Monoclinic Pt2Br5ClI2 from first principles

This crystal was built from PtCl3I (C2/m; itself a constructed crystal) by replacing 83.3% of the Cl by Br in an ordered pattern.

We optimised the atoms and lattice with plane-wave rVV10 in our DFT code, keeping the symmetry. For comparison we relaxed it with the hybrid HSE06+D3(BJ) (our DFT code).

Computing times, on virtual CPUs of a shared AMD EPYC server
Method | k-points | One run
rVV10 (our DFT code) | 5×5×5 | 80 s on 1 CPU
r2SCAN+D3(BJ) (our DFT code) | 5×5×5 | 81 s on 1 CPU
TASK (VASP) | 5×5×5 | not given
HISS+SOC (our DFT code) | 3×3×3 | 3.1 min on 6 CPUs
HSE06+D3(BJ) (our DFT code) | 3×3×3 | 51 s on 2 CPUs
One run is the wall time to compute the 10-atom cell from scratch, at fixed geometry with those k-points, plus any analysis of its bands, orbitals and charges, which differs between methods. Semilocal runs correct the energies, forces and stresses of HSE06+D3(BJ) (our DFT code) for a coarse k-mesh, and a single run's time leaves them out.

Spin-orbit coupling is left out of the properties listed below, though the crystal holds I and Pt. The formation energy's elemental references include the Br2 molecule and the I2 molecule. HSE06+D3(BJ) (our DFT code): In tests on layered crystals, this functional made a layer's own lattice about 1% too small, and put the layers about 3% too close. The HSE06+D3(BJ) k-mesh is coarse, which can put its gap about 0.05 eV off. The geometry comes from the rVV10 functional, which tends to make lattice constants too large, by up to about 3%.

The crystal is monoclinic (Cm). Its primitive cell in JSON:
{"lattice_angstrom": [[2.448, -6.4177, -0.1193], [6.8687, 0.0164, -0.1193], [-4.4628, 3.0663, 6.5028]], "species": ["Cl", "Br", "Br", "Br", "Br", "Br", "I", "I", "Pt", "Pt"], "fractional": [[0.189, 0.189, 0.1644], [0.7941, 0.7941, 0.8181], [0.7379, 0.2356, 0.6881], [0.2653, 0.7679, 0.3139], [0.7679, 0.2653, 0.3139], [0.2356, 0.7379, 0.6881], [0.2911, 0.2911, 0.8344], [0.7165, 0.7165, 0.177], [0.7572, 0.2454, 0.001], [0.2454, 0.7572, 0.001]]}

At 0 K, rVV10 finds no imaginary vibration at the zone centre. Its rVV10 energy of mixing from PtCl3I and PtBr3I in the C2/m structure is +6 meV/atom.

Band gap (eV): rVV10 gives 0.34, HSE06+D3(BJ) gives 1.03
Formation energy (eV/atom): rVV10 gives −0.571, HSE06+D3(BJ) gives −0.515
Volume per atom (Å³): rVV10 gives 28.19, HSE06+D3(BJ) gives 26.50
Bulk modulus (GPa): rVV10 gives 29

In rVV10 the gap is indirect; the valence edge is mainly Br p; the conduction edge is mainly Pt d and Br p.